Relaxed structures: ZnS0.625Te0.375/Hg0.5Zn0.4375Mg0.0625S on MgS(001)

Each layer is strained to the substrate's lattice, and an alloy is one quasirandom cell.

Bulk Hg0.5Zn0.4375Mg0.0625S, strained in its (001) plane (8 Hg, 1 Mg, 16 S and 7 Zn atoms), relaxed in r2SCAN+rVV10:
32
Lattice="7.9861 0 0 0 7.9861 0 0 0 11.3023" pbc="T T T"
Zn 0.073 4.023 0.643
Zn 3.956 4.027 0.648
Hg 0.049 7.944 0.64
Zn 3.933 7.955 0.652
S 6.004 4.01 1.798
S 5.852 0 1.956
S 2.008 4.139 1.973
S 2.132 7.858 2.121
Hg 2.014 2.058 3.411
Hg 5.922 2.07 3.442
Hg 5.935 5.944 3.496
Zn 2.024 5.954 3.454
S 0.13 5.974 4.795
S 7.972 1.996 4.932
S 3.834 5.828 4.937
S 3.964 2.119 5.071
Zn 3.94 4.006 6.412
Hg 0.094 7.937 6.425
Hg 3.953 7.927 6.369
Hg 0.094 4.018 6.473
S 5.855 4.094 7.718
S 2.159 3.994 7.942
S 5.998 7.916 7.885
S 2.024 0.001 8.08
Zn 2.035 2.03 9.267
Hg 5.922 2.062 9.263
Mg 5.94 5.946 9.275
Zn 2.041 5.96 9.268
S 0.065 5.839 10.494
S 0.128 2.13 10.594
S 3.842 1.999 10.75
S 3.926 5.991 10.652

A superlattice of the two layers (12 Hg, 1 Mg, 41 S, 7 Te and 35 Zn atoms), relaxed in r2SCAN:
96
Lattice="7.9861 0 0 0 7.9861 0 0 0 33.7984" pbc="T T T"
Zn 0.023 0.014 0.738
Zn 0.024 3.977 0.799
Zn 3.972 7.956 0.829
Zn 3.971 4.013 0.9
S 6.023 7.985 2.028
S 1.961 0.021 2.076
S 6.027 3.991 2.109
S 1.959 3.973 2.157
Zn 1.861 6.024 3.34
Zn 6.123 6.024 3.324
Zn 1.974 1.962 3.434
Zn 6.008 1.96 3.382
S 4.001 1.907 4.701
S 7.971 1.945 4.717
S 7.98 6.062 4.744
Te 3.996 6.036 4.807
Zn 7.974 4.002 5.89
Zn 3.993 3.772 6.062
Zn 7.972 0.028 6.154
Zn 3.988 0.175 6.333
S 1.93 0.08 7.568
S 6.038 0.08 7.574
Te 1.937 3.951 7.594
Te 6.037 3.952 7.603
Zn 1.975 6.179 8.952
Zn 5.974 6.18 8.954
Zn 6.162 1.848 9.139
Zn 1.806 1.85 9.135
Te 3.984 1.928 10.579
S 7.976 1.923 10.619
Te 3.977 6.046 10.607
Te 7.968 6.031 10.608
Zn 7.97 3.814 12.025
Zn 7.966 0.144 12.147
Zn 3.986 3.965 12.162
Zn 3.984 0.015 12.316
S 1.949 3.925 13.38
S 6.017 3.919 13.399
S 1.928 0.061 13.492
S 6.032 0.066 13.512
Zn 1.847 5.954 14.607
Zn 6.13 5.954 14.621
Zn 1.995 2.029 14.816
Zn 5.969 2.029 14.858
S 0.001 5.862 16.022
S 0.01 2.112 16.093
Te 3.985 5.995 16.073
S 3.96 2.004 16.169
Zn 0.017 4.006 17.476
Hg 0.023 7.954 17.504
Zn 3.971 0.12 17.582
Zn 3.971 3.888 17.573
S 6.008 3.972 18.754
S 1.974 4.096 18.845
S 5.87 0.034 18.915
S 2.119 7.887 19.001
Zn 2.03 5.946 20.334
Hg 1.97 2.052 20.371
Hg 5.937 5.944 20.419
Hg 5.949 2.068 20.455
S 0.146 5.966 21.727
S 3.826 5.83 21.871
S 0 1.986 21.955
S 3.943 2.119 22.032
Hg 3.956 7.922 23.344
Zn 3.935 4.013 23.38
Hg 0.115 7.891 23.417
Hg 0.096 4.039 23.464
S 5.85 4.098 24.715
S 2.169 3.997 24.944
S 6.003 7.915 24.877
S 2.041 7.977 25.091
Zn 2.049 2.03 26.289
Hg 5.927 2.062 26.277
Zn 2.074 5.951 26.299
Mg 5.96 5.952 26.28
S 0.082 5.827 27.522
S 0.137 2.138 27.627
S 3.955 5.984 27.695
S 3.853 1.998 27.796
Zn 0.085 4.023 29.008
Zn 3.961 4.027 29.018
Hg 0.059 7.941 28.964
Zn 3.935 7.945 29.019
S 6.015 4.019 30.182
S 5.872 7.971 30.304
S 2.016 4.143 30.376
S 2.119 7.84 30.49
Hg 2.039 2.038 31.8
Hg 5.929 2.052 31.794
Zn 2.027 5.96 31.889
Hg 5.983 5.956 31.891
S 7.977 2.013 33.329
S 0.13 5.971 33.292
S 3.88 5.957 33.35
S 3.996 2.018 33.455
